Relaxed surfaces of LaRb2Ti2FO6 (I4/mmm)

Miller indices refer to the conventional cell with roughly a = 3.9 Å, c = 22.9 Å. A slab's termination, or an adsorbate's site, needn't be the most stable one. Unless it was free, the lattice is the bulk crystal's, which may come from another functional.

A (001) slab (1 F, 1 La, 6 O, 2 Rb and 2 Ti atoms), relaxed in r2SCAN:
12
Lattice="3.9113 0 0 0 3.9113 0 0 0 24.4933" pbc="T T F"
Rb 0 0 7.959
O 1.956 1.956 8.339
Ti 1.956 1.956 10.069
O 1.956 0 10.507
O 0 1.956 10.507
La 0 0 12.247
F 1.956 1.956 12.247
O 1.956 0 13.986
O 0 1.956 13.986
Ti 1.956 1.956 14.425
O 1.956 1.956 16.154
Rb 0 0 16.535
